Relaxed crystal structures

LuPaO4 (I41/amd), relaxed in r2SCAN:
{"group": "I4_1/amd", "origin": 2, "cell": {"a": 5.322, "c": 10.666}, "sites": [["Lu", "4a", 0, 0.75, 0.125], ["Pa", "4b", 0, 0.25, 0.375], ["O", "16f", 0.2566, 0, 0]]}

AcPaO4 (C2/c), relaxed in r2SCAN:
{"group": "I2/a", "cell": {"a": 5.805, "b": 11.255, "c": 5.642, "beta": 93.84}, "sites": [["Ac", "4e", 0.25, 0.122, 0], ["Pa", "4e", 0.25, 0.6352, 0], ["O", "8f", 0.0299, 0.7372, 0.2547], ["O", "8f", 0.9481, 0.4831, 0.2249]]}

LuPaO4 (C2/m), relaxed in r2SCAN:
{"group": "C2/m", "cell": {"a": 12.54, "b": 3.794, "c": 6.459, "beta": 99.51}, "sites": [["Pa", "4i", 0.1222, 0, 0.8682], ["Lu", "4i", 0.372, 0, 0.6207], ["O", "4i", 0.1858, 0, 0.5721], ["O", "4i", 0.0642, 0, 0.1805], ["O", "4i", 0.4399, 0, 0.3068], ["O", "4i", 0.3114, 0, 0.9486]]}

LuPaO4 (Pmmn), relaxed in r2SCAN:
{"group": "Pmmn", "origin": 2, "cell": {"a": 3.817, "b": 5.331, "c": 7.463}, "sites": [["Pa", "2a", 0.25, 0.25, 0.1358], ["Lu", "2a", 0.25, 0.25, 0.6184], ["O", "4e", 0.25, 0.0033, 0.3681], ["O", "4e", 0.25, 0.9957, 0.8809]]}
